Relaxed structures: amorphous SiO2/HfO2 with an oxide layer of 75% Sc and 25% Na

Each slab has the added oxide between SiO2 below and HfO2 above. Learned potentials melted, quenched and relaxed it. DFT then relaxed only its middle, for up to 12 steps.

A slab (Hf24Na2O106Sc6Si24), relaxed in r2SCAN:
162
Lattice="10.5 0 0 0 10.5 0 0 0 29" pbc="T T F"
O 0.8 4.905 5.478
O 2.121 7.28 5.462
O 0.813 2.128 5.823
O 10.127 7.461 5.833
O 3.674 9.359 5.767
O 4.831 1.484 5.872
O 3.021 3.514 5.939
Si 0.868 6.426 6.046
O 6.137 9.443 6.103
Si 1.425 3.586 6.226
O 0.05 10.174 6.236
Si 4.831 10.38 6.346
Si 3.241 7.932 6.434
Si 4.372 2.923 6.627
O 5.405 4.219 6.612
O 4.287 6.705 6.618
Si 9.913 8.779 6.787
O 6.742 6.724 6.855
Si 0.687 0.964 6.973
O 8.355 8.876 7.016
Si 6.857 8.357 7.098
Si 5.452 5.758 7.225
O 2.126 0.716 7.716
O 1.055 6.288 7.664
O 1.073 3.748 7.802
O 4.603 10.493 7.938
O 2.691 8.242 7.951
O 10.264 1.556 8.197
O 4.023 2.496 8.17
O 0.096 8.623 8.249
Si 3.498 0.993 8.568
Si 1.317 7.613 8.554
O 6.269 8.581 8.584
O 5.309 5.519 8.832
Si 0.381 2.865 8.956
O 9.531 3.247 9.8
Na 10.043 10.133 9.937
O 1.496 2.59 10.044
O 3.278 0.791 10.117
O 1.568 7.406 10.113
Si 6.424 8.83 10.152
Si 5.839 5.838 10.321
O 7.309 5.177 10.464
O 7.304 1.755 10.637
O 7.876 9.523 10.581
O 6.003 7.415 10.793
O 5.625 10.054 10.893
Si 8.802 2.408 11.032
Si 2.406 1.771 11.101
Si 7.035 0.316 11.34
O 4.827 5.283 11.447
O 9.543 1.111 11.575
Si 1.608 8.026 11.656
O 0.416 9.097 11.705
O 3.331 2.875 11.832
Si 8.058 5.052 11.914
O 9.26 6.109 11.964
O 3.055 8.572 12.149
O 1.644 0.894 12.17
O 8.558 3.543 12.159
O 1.194 6.797 12.666
O 7.318 0.278 12.927
Si 5.322 5.133 12.994
O 6.937 5.39 13.033
O 4.441 0.856 13.128
Sc 9.868 10.15 13.084
Si 4.029 2.399 13.233
Si 10.17 6.649 13.201
O 5.069 3.625 13.507
Sc 4.524 8.335 13.488
O 9.576 8.085 13.745
Sc 2.492 0.193 13.788
O 4.765 6.299 13.978
O 2.921 2.258 14.455
O 10.052 5.752 14.524
O 0.64 10.438 14.542
Si 7.013 0.106 14.567
O 5.864 9.469 14.726
O 3.28 9.033 14.806
O 8.52 10.174 15.02
O 6.651 1.51 15.317
O 9.802 2.403 15.544
O 7.351 7.092 15.724
Hf 9.109 7.752 15.749
O 7.398 4.058 15.848
Sc 9.415 4.266 15.931
Sc 5.913 5.8 15.992
O 5.001 3.539 16.218
Hf 10.254 0.695 16.299
Si 6.464 2.808 16.289
Na 1.757 6.102 16.266
Hf 3.233 2.497 16.488
Hf 4.293 9.272 16.54
O 4.829 7.35 16.786
O 1.713 1.057 16.92
O 9.829 6.313 16.94
O 4.491 0.733 16.995
O 2.104 3.992 16.967
O 9.76 9.175 17.064
O 6.039 9.347 17.78
O 6.606 2.375 17.917
O 9.457 3.993 17.9
O 6.218 5.606 17.94
O 2.747 9.203 17.882
O 9.541 1.046 18.225
O 2.36 6.172 18.392
O 3.546 2.479 18.555
Hf 5.968 7.473 18.646
Hf 5.927 0.535 18.76
Hf 2.404 0.721 18.856
Hf 9.46 6.019 18.904
Hf 2.414 4.219 19.009
O 8.096 7.638 18.954
Hf 9.46 9.317 19.078
Sc 6.032 4.085 19.183
O 1.176 2.36 19.338
Hf 9.799 2.746 19.329
O 0.215 7.616 19.287
Hf 2.372 7.838 19.332
O 4.345 7.619 19.645
O 4.23 0.124 19.695
O 0.507 4.829 19.724
O 4.254 4.765 19.716
O 7.863 4.837 19.747
O 0.844 10.132 19.677
O 7.659 10.39 19.656
O 2.482 3.628 21.3
O 5.979 3.63 21.301
O 9.481 3.624 21.304
O 2.482 8.876 21.316
O 5.98 8.877 21.316
O 9.481 8.874 21.314
O 2.482 0.902 21.503
O 5.984 0.902 21.505
O 9.482 0.897 21.508
O 2.481 6.154 21.5
O 5.987 6.154 21.505
O 9.484 6.152 21.501
Hf 0.732 5.04 21.785
Hf 4.233 5.042 21.785
Hf 7.734 5.04 21.789
Hf 0.733 10.288 21.799
Hf 4.232 10.29 21.799
Hf 7.731 10.288 21.801
Hf 2.483 2.379 22.885
Hf 5.983 2.378 22.886
Hf 9.483 2.374 22.887
Hf 2.483 7.621 22.895
Hf 5.984 7.623 22.896
Hf 9.484 7.62 22.895
O 0.733 1.23 23.317
O 4.233 1.231 23.316
O 7.733 1.229 23.321
O 0.735 3.669 23.256
O 4.229 3.67 23.256
O 7.728 3.667 23.258
O 0.732 6.474 23.316
O 4.232 6.475 23.315
O 7.738 6.474 23.319
O 0.733 8.915 23.271
O 4.231 8.916 23.271
O 7.728 8.914 23.272

A slab (Hf24Na2O106Sc6Si24), relaxed in r2SCAN:
162
Lattice="10.5 0 0 0 10.5 0 0 0 28" pbc="T T F"
O 8.537 1.519 5.016
O 7.318 6.586 5.118
O 7.627 9.33 5.052
O 9.685 7.836 5.248
O 8.149 4.062 5.291
O 0.241 3.421 5.358
O 1.026 5.926 5.522
Si 7.677 0.293 5.746
Si 9.214 2.897 5.675
O 5.529 4.662 5.663
Si 8.112 7.9 5.682
O 2.837 4.144 5.91
Si 7.079 5.138 5.852
Si 0.442 7.311 6.1
O 6.146 0.677 6.18
Si 1.261 4.443 6.16
O 1.574 8.473 6.366
Si 4.309 4.074 6.588
O 4.557 2.524 6.901
O 8.451 0.153 7.164
O 9.367 2.627 7.273
O 7.882 7.853 7.303
O 7.405 5.312 7.444
Si 5.653 1.527 7.499
O 10.353 6.924 7.551
O 3.285 7.091 7.664
Si 2.449 8.462 7.75
O 0.984 4.418 7.779
Si 8.473 1.536 8.033
O 4.376 4.827 8.023
O 7.002 2.208 8.102
O 3.362 9.729 8.098
Si 7.291 6.694 8.292
O 5.745 7.101 8.44
Si 4.351 6.326 8.599
O 5.055 0.859 8.871
Si 0.072 7.602 9.013
O 1.434 8.475 8.994
Si 3.556 0.295 9.296
O 2.532 1.579 9.333
Si 0.484 4.738 9.283
O 9.432 8.687 9.359
O 8.929 0.919 9.483
O 9.51 4.171 9.604
O 8.061 6.417 9.684
O 0.456 6.27 9.834
O 1.699 4.059 10.098
O 4.024 6.4 10.187
Si 9.354 10.034 10.28
Si 2.273 2.643 10.535
Si 8.415 4.996 10.547
Na 6.003 2.509 10.585
O 3.54 10.092 10.721
O 7.117 4.235 10.901
O 0.254 10.152 11.015
O 3.727 2.909 11.266
Na 5.736 9.272 11.29
O 8.126 9.65 11.358
O 1.258 2.139 11.689
Si 3.487 6.692 11.698
O 2.188 7.595 11.717
O 9.36 5.4 11.856
Sc 1.897 9.57 11.863
O 3.359 5.26 12.469
O 4.647 7.508 12.635
Si 3.852 3.743 12.675
O 9.556 7.849 12.795
Si 8.601 9.176 12.884
O 5.327 3.519 13.205
Si 9.441 6.266 13.196
Si 1.54 1.868 13.267
O 4.771 10.035 13.292
O 2.019 0.386 13.423
O 9.454 10.414 13.438
O 2.644 3.127 13.685
Si 4.209 8.622 13.781
O 7.305 8.815 13.822
O 0.31 5.966 14.141
O 8.155 5.966 14.113
O 7.377 1.441 14.165
O 2.665 8.427 14.193
O 0.359 2.358 14.28
Sc 6.109 0.005 14.737
Hf 6.413 3.165 14.843
Sc 1.271 4.284 14.935
Sc 6.696 6.955 14.89
Hf 9.276 0.999 15.028
O 5.034 1.78 15.196
O 5.579 5.324 15.23
O 5.033 8.48 15.219
Hf 1.279 7.53 15.317
O 10.448 8.953 15.46
O 2.62 5.598 15.629
O 8.547 2.848 15.778
O 8.149 10.296 16.399
O 7.619 7.335 16.657
O -0.001 0.943 16.811
O 5.779 3.494 16.848
O 0.705 3.866 16.846
Hf 4.285 5.202 16.797
O 5.615 10.473 16.877
O 0.058 6.949 16.992
O 2.401 8.132 17.047
Hf 9.155 8.541 16.984
Sc 4.458 1.758 17.118
Hf 4.274 8.926 17.167
O 4.947 7.059 17.311
Hf 9.505 2.93 17.481
O 3.308 3.363 17.452
O 3.018 0.232 17.618
O 8.413 4.442 18.079
Hf 1.162 0.309 18.268
Hf 7.007 0.099 18.407
O 2.824 5.708 18.396
O 8.088 1.812 18.505
Hf 1.331 7.078 18.506
Sc 6.606 7.21 18.497
Hf 6.763 3.577 18.597
Hf 1.784 3.977 18.576
O 8.055 8.908 18.694
O 0.372 9.006 18.824
O 5.529 1.805 18.944
O 5.714 5.31 18.948
O 5.412 8.974 18.928
O 0.56 2.133 18.985
O 0.37 5.38 19.095
O 1.524 0.181 20.649
O 6.769 0.19 20.626
O 1.524 3.674 20.648
O 6.771 3.679 20.627
O 6.769 7.183 20.63
O 1.522 7.179 20.651
O 4.24 0.182 20.829
O 9.496 0.179 20.833
O 4.242 3.681 20.831
O 9.496 3.676 20.835
O 4.24 7.183 20.828
O 9.497 7.18 20.838
Hf 0.114 1.928 21.13
Hf 5.359 1.932 21.11
Hf 0.111 5.428 21.133
Hf 5.358 5.433 21.111
Hf 0.112 8.93 21.132
Hf 5.357 8.934 21.109
Hf 2.779 0.18 22.231
Hf 8.02 0.181 22.215
Hf 2.779 3.679 22.23
Hf 8.019 3.677 22.216
Hf 2.779 7.18 22.23
Hf 8.02 7.181 22.217
O 1.483 1.932 22.607
O 3.928 1.929 22.647
O 6.727 1.937 22.587
O 9.169 1.927 22.649
O 1.482 5.429 22.607
O 3.926 5.432 22.645
O 6.726 5.434 22.584
O 9.166 5.427 22.648
O 1.483 8.931 22.607
O 3.927 8.93 22.646
O 6.727 8.939 22.58
O 9.167 8.931 22.65

A slab (Hf24Na2O106Sc6Si24), relaxed in r2SCAN:
162
Lattice="10.5 0 0 0 10.5 0 0 0 28" pbc="T T F"
O 0.289 7.352 5.069
O 8.168 8.371 5.067
O 7.539 0.433 5.227
O 5.524 9.154 5.199
O 8.546 5.795 5.277
O 2.95 8.216 5.274
O 7.878 3.098 5.603
Si 9.219 7.242 5.602
Si 7.068 9.426 5.669
O 3.415 0.221 5.929
Si 4.06 9.236 5.928
O 9.895 1.526 5.996
O 10.325 4.081 5.974
Si 1.636 7.568 5.995
Si 8.265 1.59 6.104
O 1.94 2.366 6.122
Si 8.732 4.411 6.095
Si 0.412 2.685 6.539
O 2.099 6.208 6.768
Si 2.875 1.327 6.973
O 9.375 7.399 7.219
O 1.203 8.597 7.185
O 7.112 9.356 7.301
O 4.313 8.902 7.48
O 4.19 2.051 7.619
O 8.316 4.594 7.639
O 7.849 1.303 7.683
O 9.588 9.929 7.933
Si 10.303 8.498 7.983
O 1.874 0.763 8.163
O 0.317 2.795 8.168
O 5.764 4.244 8.168
O 3.12 4.274 8.193
Si 2.657 5.803 8.243
Si 8.041 10.284 8.269
Si 4.426 3.384 8.522
O 3.954 6.67 8.698
Si 7.237 4.422 8.866
Si 4.223 8.248 8.966
Si 1.112 1.782 9.189
O 1.355 5.803 9.245
O 7.243 5.924 9.546
O 10.457 8.033 9.494
O 5.58 8.476 9.788
O 7.594 10.16 9.795
O 7.701 3.359 9.931
O 3.005 8.771 9.936
O 4.6 2.993 10.069
O 10.488 1.214 10.215
O 2.046 2.644 10.21
Na 9.849 3.703 10.178
Si 0.454 6.699 10.247
Si 6.766 9.071 10.722
O 9.627 5.936 10.773
Si 7.986 6.304 10.917
Na 7.242 1.58 11.14
Si 3.44 2.493 11.077
O 7.805 7.907 11.131
Si 2.165 8.616 11.327
O 3.676 0.948 11.386
O 1.442 7.163 11.431
O 0.945 9.654 11.376
Si 0.091 0.47 11.684
O 6.192 9.915 11.955
O 7.451 5.515 12.189
O 9.096 0.402 12.303
O 3.613 3.502 12.344
O 3.089 8.803 12.651
Sc 4.433 10.326 12.739
O 0.849 1.228 12.909
O 1.323 4.041 13.203
O 9.271 3.279 13.438
Si 2.876 4.42 13.475
O 3.05 5.984 13.473
Sc 7.512 4.279 13.63
O 6.534 2.603 13.973
O 3.789 1.103 14.141
Sc 9.435 1.215 14.094
Si 0.132 3.735 14.222
O 5.103 7.613 14.444
Sc 3.157 7.637 14.492
Sc 1.844 0.8 14.675
O 3.448 3.908 14.963
O 0.034 10.295 15.043
O 0.406 2.417 15.144
Sc 4.959 2.372 15.058
O 10.374 5.02 15.15
O 6.897 5.546 15.097
Si 6.205 7.017 15.415
O 2.81 9.489 15.401
O 7.229 8.172 15.894
O 2.58 6.595 16.496
O 8.545 0.781 16.711
O 5.01 1.033 16.729
O 8.551 3.489 16.773
O 5.295 3.647 16.774
O 5.405 6.341 16.799
O 1.831 1.032 16.876
Hf 3.502 4.77 16.951
O 8.632 5.997 17.038
Hf 10.486 10.256 17.015
Hf 10.205 4.686 17.088
O 1.663 4.056 17.189
Hf 6.979 4.735 17.218
O 5.195 9.064 17.168
Hf 7.134 9.751 17.221
Hf 3.394 9.987 17.269
O 9.108 8.927 17.596
O 1.353 8.95 17.617
Hf 1.94 7.22 18.343
Hf 5.188 2.13 18.413
Hf 8.611 2.08 18.361
Hf 1.698 2.331 18.449
O 3.526 3.295 18.516
Hf 8.618 7.266 18.507
Hf 5.199 7.502 18.509
O 10.312 3.265 18.612
O 6.933 3.25 18.684
O 0.071 6.23 18.694
O 6.949 0.686 18.83
O 10.428 0.788 18.82
O 3.58 5.934 18.819
O 3.458 8.504 18.782
O 6.979 8.474 18.804
O 3.474 0.791 18.92
O 6.909 5.954 18.905
O 1.73 1.875 20.548
O 5.226 1.871 20.546
O 8.729 1.869 20.546
O 1.722 7.123 20.542
O 5.229 7.12 20.544
O 8.731 7.12 20.544
O 1.728 4.596 20.737
O 5.229 4.595 20.738
O 8.729 4.591 20.733
O 1.729 9.848 20.739
O 5.229 9.844 20.736
O 8.729 9.844 20.735
Hf 3.48 0.465 21.03
Hf 6.979 0.462 21.029
Hf 10.48 0.464 21.029
Hf 3.478 5.712 21.026
Hf 6.98 5.711 21.026
Hf 10.478 5.714 21.026
Hf 1.728 3.129 22.131
Hf 5.229 3.127 22.129
Hf 8.729 3.127 22.128
Hf 1.727 8.377 22.127
Hf 5.228 8.377 22.126
Hf 8.729 8.376 22.127
O 3.479 1.837 22.503
O 6.978 1.835 22.498
O 10.479 1.837 22.502
O 3.475 7.087 22.493
O 6.98 7.085 22.496
O 10.478 7.085 22.5
O 3.478 4.279 22.555
O 6.98 4.278 22.556
O 10.476 4.278 22.555
O 3.479 9.527 22.556
O 6.978 9.527 22.555
O 10.478 9.528 22.556

A slab (Hf24Na2O106Sc6Si24), relaxed in r2SCAN:
162
Lattice="10.5 0 0 0 10.5 0 0 0 29" pbc="T T F"
O 8.62 4.161 5.385
O 0.747 5.16 5.543
O 5.714 4.137 5.578
O 2.702 7.331 5.671
O 5.277 7.773 5.857
O 3.892 2.138 6.005
O 7.341 6.293 5.994
Si 7.195 4.681 6.056
Si 10.064 4.243 6.205
O 3.81 9.864 6.182
O 3.202 4.806 6.293
Si 2.022 5.938 6.26
Si 4.367 3.67 6.428
Si 3.845 8.242 6.425
O 0.061 2.708 6.554
O 7.486 8.92 6.643
Si 6.628 7.547 6.711
O 9.301 0.423 6.824
Si 3.911 0.792 6.963
Si 8.727 9.537 7.474
O 7.202 4.192 7.593
O 1.394 6.51 7.643
O 9.757 8.275 7.557
Si 9.943 1.676 7.678
O 9.688 4.899 7.656
O 2.667 0.768 7.974
O 5.21 1.019 7.959
O 4.679 3.568 8.017
O 3.847 7.892 8.029
O 6.277 7.185 8.278
Si 0.535 7.675 8.363
Si 8.517 4.153 8.513
O 8.979 2.593 8.63
O 1.433 8.998 8.607
O 0.371 0.977 8.81
Si 5.148 2.332 8.946
O 8.257 10.079 8.925
Si 1.675 0.043 9.011
Si 4.896 7.31 9.136
O 0.068 6.753 9.653
O 8.453 5.114 9.799
O 4.691 5.925 9.921
O 6.202 2.977 10.023
O 4.122 1.956 10.27
O 4.777 8.455 10.298
Si 8.881 10.174 10.466
O 1.937 0.245 10.611
O 10.477 3.841 10.62
Si 9.869 5.546 10.584
O 10.303 9.36 10.738
O 9.152 1.219 10.898
Si 5.039 2.915 11.236
Si 9.565 2.721 11.442
O 7.683 9.53 11.357
Si 4.81 5.615 11.514
Na 1.99 2.641 11.634
O 4.023 4.169 11.592
Si 1.189 9.669 11.649
O 8.176 3.418 11.818
Si 4.186 8.456 11.815
O 2.578 8.765 11.928
O 6.284 5.222 12.048
O 9.818 5.995 12.065
O 4.264 6.888 12.337
O 5.851 2.707 12.634
O 5.272 9.383 12.664
O 10.342 2.393 12.817
Si 7.028 3.958 12.751
Si 6.989 9.521 12.821
O 0.588 10.066 13.068
O 7.37 0.469 13.529
O 7.48 8.398 13.823
O 3.712 1.473 13.92
Na 9.846 5.094 13.964
Hf 9.859 0.887 14.15
O 7.447 4.142 14.248
Sc 5.678 1.288 14.43
O 1.076 1.378 14.952
Si 2.665 1.149 15.096
O 2.73 10.027 15.441
O 9.577 9.751 15.498
O 9.065 1.938 15.688
O 5.732 10.18 15.75
Sc 4.239 8.644 15.789
Sc 7.473 8.866 15.75
O 5.887 7.442 15.887
O 2.456 7.489 15.87
Sc 0.955 9.01 15.878
O 6.19 2.289 16.061
Sc 7.947 3.584 16.078
O 9.302 5.128 16.142
O 3.041 1.977 16.445
Sc 9.465 0.928 17.445
O 0.398 7.685 17.43
O 7.913 7.585 17.479
Hf 6.078 1.043 17.637
O 7.253 4.955 17.641
O 0.834 10.212 17.587
O 7.672 10.202 17.551
O 4.159 5.385 17.668
Hf 9.47 6.169 17.747
Hf 2.426 6.647 17.699
Hf 5.93 6.622 17.694
O 4.199 7.957 17.664
O 0.931 5.21 17.76
O 4.192 0.182 17.938
Hf 2.268 1.164 18.087
O 8.009 2.278 18.102
O 0.401 2.216 18.236
O 5.611 2.695 18.886
O 2.661 2.751 19.229
Hf 7.408 3.78 19.247
Hf 0.864 3.888 19.222
Hf 4.181 4.102 19.244
Hf 7.79 8.961 19.238
O 2.339 7.925 19.264
O 6.024 7.887 19.297
Hf 0.55 8.931 19.255
Hf 4.236 9.188 19.282
O 9.378 4.772 19.442
O 9.433 7.718 19.542
O 9.449 10.348 19.612
O 6.039 10.399 19.689
O 2.466 5.217 19.755
O 5.899 5.167 19.765
O 2.404 10.408 19.757
O 0.685 3.981 21.359
O 4.184 3.986 21.357
O 7.692 3.981 21.359
O 0.689 9.23 21.367
O 4.187 9.234 21.364
O 7.696 9.229 21.368
O 0.684 1.258 21.562
O 4.186 1.26 21.556
O 7.689 1.256 21.561
O 0.687 6.508 21.56
O 4.188 6.512 21.552
O 7.689 6.509 21.556
Hf 2.434 0.146 21.849
Hf 5.936 0.147 21.849
Hf 2.438 5.398 21.84
Hf 5.937 5.399 21.84
Hf 9.438 5.396 21.845
Hf 9.438 0.144 21.853
Hf 0.685 2.735 22.947
Hf 4.185 2.736 22.941
Hf 7.686 2.733 22.945
Hf 4.189 7.982 22.947
Hf 0.688 7.981 22.951
Hf 7.691 7.98 22.95
O 2.435 4.031 23.315
O 5.934 4.029 23.311
O 9.435 4.029 23.32
O 2.436 9.278 23.323
O 5.939 9.278 23.32
O 9.441 9.276 23.329
O 2.436 1.59 23.371
O 5.934 1.589 23.369
O 9.434 1.587 23.375
O 2.441 6.835 23.368
O 5.938 6.836 23.367
O 9.437 6.834 23.372

A slab (Hf24Na2O106Sc6Si24), relaxed in r2SCAN:
162
Lattice="10.5 0 0 0 10.5 0 0 0 28" pbc="T T F"
O 6.755 5.609 5.025
O 3.919 6.022 5.016
O 9.316 6.219 5.033
O 10.026 8.776 5.032
O 8.464 3.611 5.2
O 1.366 6.71 5.198
O 8.96 0.891 5.414
Si 8.218 5.173 5.599
Si 10.4 7.28 5.6
O 2.693 2.35 5.712
Si 5.292 5.45 5.699
O 5.055 3.831 5.766
O 0.951 0.298 5.88
Si 9.948 10.167 5.882
Si 2.692 6.386 6.05
Si 8.991 2.382 6.119
O 4.995 1.237 6.407
Si 4.161 2.634 6.384
O 0.071 2.704 6.391
Si 1.38 1.749 6.478
O 3.12 7.67 6.944
O 5.299 9.043 7.018
O 2.547 5.173 7.143
O 5.401 6.365 7.066
O 8.339 5.241 7.218
O 10.437 7.407 7.231
O 9.418 9.768 7.38
Si 5.199 0.071 7.533
O 8.08 2.36 7.473
Si 4.609 7.704 7.601
O 3.86 3.095 7.906
O 1.715 1.569 8.041
O 6.625 0.3 8.241
Si 9.597 8.398 8.23
O 3.906 0.121 8.511
Si 3.162 4.442 8.471
O 8.208 7.57 8.499
Si 8.342 5.941 8.659
Si 7.721 1.408 8.778
Si 2.588 0.892 9.206
O 4.746 7.691 9.212
O 1.77 4.492 9.284
O 4.349 5.11 9.31
O 9.121 0.805 9.422
O 9.704 5.323 9.387
O 7.163 5.458 9.62
O 10.044 8.802 9.726
O 1.376 10.49 9.853
O 6.97 2.231 9.983
Si 10.293 10.394 10.14
Si 0.441 4.651 10.194
Si 4.462 6.444 10.213
O 2.894 1.987 10.353
O 3.025 6.685 10.848
O 0.425 3.156 10.874
Si 7.085 5.602 11.236
O 0.689 5.725 11.441
O 5.569 6.252 11.401
Si 1.94 2.708 11.513
Si 6.867 2.516 11.592
O 9.974 10.433 11.718
O 2.675 4.148 11.808
O 7.225 4.098 11.877
Si 2.281 5.73 11.926
O 8.107 6.553 11.987
O 7.963 1.536 12.284
Sc 9.782 7.832 12.276
O 5.486 2.283 12.379
O 1.127 8.225 12.352
Si 8.794 0.261 12.795
O 1.752 1.777 12.768
O 8.174 9.299 13.084
O 2.807 6.231 13.343
Na 6.335 7.876 13.375
Si 5.037 2.362 13.995
Sc 1.549 8.098 14.218
O 9.388 0.647 14.266
O 4.202 1.039 14.323
O 4.07 3.667 14.251
Na 7.201 4.737 14.329
O 10.027 7.672 14.261
Sc 2.26 1.252 14.631
O 6.358 2.65 14.907
Hf 3.73 5.454 15.01
O 5.459 6.407 15.052
O 1.468 9.943 15.136
O 0.883 2.809 15.323
Sc 9.194 9.107 15.252
Hf 9.514 2.195 15.565
O 2.154 6.685 15.571
O 8.425 3.752 16.079
O 7.563 8.567 16.275
O 8.011 1.095 16.787
O 2.615 1.385 16.9
O 2.949 4.691 16.874
O 10.239 8.638 16.913
Hf 6.674 2.906 17.006
O 5.719 4.72 17.037
Sc 6.354 6.788 17
O 5.429 1.233 17.081
O 10.498 1.391 17.145
O 5.163 8.474 17.1
O 0.283 4.794 17.218
Sc 1.423 10.082 17.343
Hf 1.5 3.059 17.394
Hf 6.522 10.035 17.359
Hf 1.601 6.408 17.454
O 2.272 8.306 17.486
O 8.206 6.457 18.07
Hf 9.306 4.75 18.55
Hf 4.005 1.332 18.567
O 8.142 3.057 18.567
Hf 4.3 4.742 18.575
Hf 9.266 8.227 18.564
Hf 9.19 1.182 18.662
Hf 3.896 8.355 18.664
O 8.038 9.899 18.724
O 2.943 3.094 18.835
O 2.905 10.188 18.848
O 2.993 6.369 18.856
O 5.472 6.569 18.946
O 5.484 3.01 18.987
O 0.123 6.644 19.023
O 0.177 3.019 19.053
O 0.085 10.074 19.05
O 5.417 10.065 19.077
O 4.282 1.301 20.694
O 9.532 1.306 20.691
O 4.286 4.802 20.694
O 9.535 4.807 20.693
O 4.288 8.307 20.697
O 9.539 8.3 20.694
O 1.557 1.301 20.887
O 6.806 1.302 20.89
O 1.561 4.802 20.889
O 6.81 4.803 20.888
O 1.565 8.301 20.888
O 6.813 8.3 20.89
Hf 0.443 3.052 21.175
Hf 5.692 3.053 21.178
Hf 0.445 6.553 21.178
Hf 5.696 6.551 21.178
Hf 0.445 10.05 21.174
Hf 5.693 10.05 21.179
Hf 3.028 1.3 22.276
Hf 8.277 1.302 22.276
Hf 3.028 4.799 22.278
Hf 8.28 4.802 22.277
Hf 3.031 8.3 22.279
Hf 8.282 8.301 22.278
O 4.319 3.051 22.646
O 9.57 3.054 22.644
O 4.323 6.549 22.647
O 9.573 6.551 22.65
O 9.572 10.054 22.642
O 1.879 3.049 22.704
O 7.129 3.053 22.705
O 1.882 6.552 22.708
O 7.133 6.551 22.707
O 1.881 10.05 22.703
O 4.323 10.053 22.652
O 7.131 10.05 22.704

A slab (Hf24Na2O106Sc6Si24), relaxed in r2SCAN:
162
Lattice="10.5 0 0 0 10.5 0 0 0 28" pbc="T T F"
O 10.09 9.16 5.019
O 9.346 1.275 5.103
O 10.116 6.56 5.089
O 9.196 4.045 5.235
O 2.081 8.043 5.329
Si 0.441 7.893 5.601
O 7.469 5.895 5.769
Si 9.2 10.285 5.795
Si 9.087 5.543 5.88
O 4.703 9.292 5.919
O 7.614 9.796 5.891
Si 9.341 2.633 6.024
O 5.853 1.203 6.085
O 4.55 5.86 6.076
Si 3.198 8.731 6.401
Si 6.062 10.117 6.431
O 5.995 3.833 6.546
Si 6.083 5.442 6.542
O 0.166 2.857 6.926
Si 6.465 2.39 7.028
O 8.076 2.392 7.004
O 2.293 9.936 6.995
O 0.282 7.858 7.242
O 10.027 10.475 7.2
O 1.754 5.787 7.343
Si 3.392 6.002 7.277
O 9.614 5.577 7.457
O 3.493 7.612 7.554
Si 1.002 10.329 7.895
O 6.267 6.156 7.986
O 6.15 9.936 8.047
Si 0.398 6.431 8.053
O 3.85 4.76 8.247
O 1.461 1.271 8.476
O 6.029 2.026 8.546
Si 0.568 2.601 8.468
Si 6.447 0.577 9.149
O 1.546 3.71 9.108
O 8.043 0.424 9.343
O 1.167 9.43 9.275
O 9.77 2.475 9.429
Si 6.782 5.867 9.503
O 7.036 4.267 9.637
Si 2.929 4.378 9.618
O 0.334 6.685 9.573
O 8.187 6.535 10.078
Si 8.89 1.404 10.294
O 3.715 9.154 10.318
O 5.595 0.438 10.496
O 3.851 3.449 10.567
O 2.346 5.564 10.621
Si 2.114 9.36 10.588
O 5.71 6.236 10.678
Si 1.109 6.566 10.968
O 7.734 2.18 11.142
Si 7.308 3.708 11.138
Si 4.99 9.636 11.212
O 9.785 0.625 11.325
O 6.191 8.572 11.324
O 1.715 7.982 11.416
Si 8.731 6.118 11.581
O 1.989 0.006 11.69
O 8.554 4.521 11.781
O 10.301 6.347 11.928
Si 6.064 7.118 12.04
Si 4.481 3.519 12.073
O 6.029 3.97 12.071
Sc 0.678 1.189 12.487
O 7.635 6.803 12.624
O 4.507 2.123 12.847
O 4.604 9.871 12.759
O 3.588 4.512 12.967
O 4.993 6.993 13.204
O 1.399 2.926 13.281
Na 2.829 8.63 13.32
Si 2.285 4.169 13.866
Hf 4.679 0.725 14.136
O 1.556 5.557 14.142
O 10.468 0.944 14.342
O 2.84 0.403 14.679
Na 8.363 1.355 15.019
O 6.32 0.519 15.177
Sc 4.846 6.963 15.248
O 9.786 7.557 15.171
O 6.441 8.313 15.184
Hf 1.474 1.611 15.337
O 2.752 3.425 15.267
Sc 1.148 6.929 15.53
Hf 7.918 6.991 15.466
O 3.015 8.007 15.481
O 6.436 5.59 15.576
O 4.074 5.694 16.814
Hf 6.393 9.718 16.768
O 1.341 0.265 16.921
O 8.263 2.984 16.901
O 8.619 5.593 16.923
O 8.289 0.139 16.99
O 4.492 0.208 16.992
O 0.996 2.824 16.976
O 1.085 5.435 17.023
O 4.735 3.111 17.1
Sc 6.485 4.133 17.147
O 1.073 8.236 17.155
Hf 2.904 4.063 17.281
O 7.846 8.073 17.279
Hf 2.952 9.207 17.289
O 4.989 8.185 17.376
Hf 9.921 4.044 17.487
Sc 9.808 9.217 17.48
Hf 4.718 1.54 18.545
Hf 8.152 1.468 18.549
Hf 1.165 1.374 18.637
Hf 4.471 6.611 18.567
O 2.872 2.553 18.696
Hf 8.315 6.623 18.652
Sc 1.136 6.791 18.681
O 6.497 2.612 18.76
O 6.391 5.608 18.797
O 2.902 7.842 18.794
O 6.41 0.039 18.879
O 9.895 2.583 18.896
O 9.847 7.83 18.923
O 2.84 0.018 19.049
O 9.968 0.045 19.024
O 2.924 5.242 19.049
O 9.846 5.25 19.102
O 1.143 1.181 20.706
O 4.655 1.176 20.711
O 8.155 1.18 20.708
O 1.138 6.429 20.703
O 4.654 6.426 20.705
O 8.142 6.431 20.706
O 1.143 3.905 20.897
O 4.646 3.9 20.895
O 8.144 3.904 20.899
O 1.149 9.155 20.893
O 4.651 9.152 20.898
O 8.15 9.154 20.903
Hf 2.895 5.019 21.184
Hf 6.395 5.023 21.189
Hf 9.893 5.023 21.187
Hf 2.9 10.271 21.19
Hf 6.402 10.271 21.192
Hf 9.899 10.275 21.19
Hf 1.144 2.438 22.288
Hf 4.647 2.438 22.29
Hf 8.147 2.438 22.29
Hf 1.146 7.689 22.283
Hf 4.649 7.685 22.287
Hf 8.148 7.686 22.291
O 2.896 6.396 22.649
O 2.897 1.146 22.657
O 6.403 1.147 22.661
O 9.9 1.147 22.664
O 2.896 3.587 22.715
O 6.393 3.589 22.718
O 9.894 3.59 22.717
O 6.397 6.396 22.663
O 9.893 6.397 22.659
O 2.897 8.836 22.715
O 6.397 8.838 22.72
O 9.902 8.838 22.717
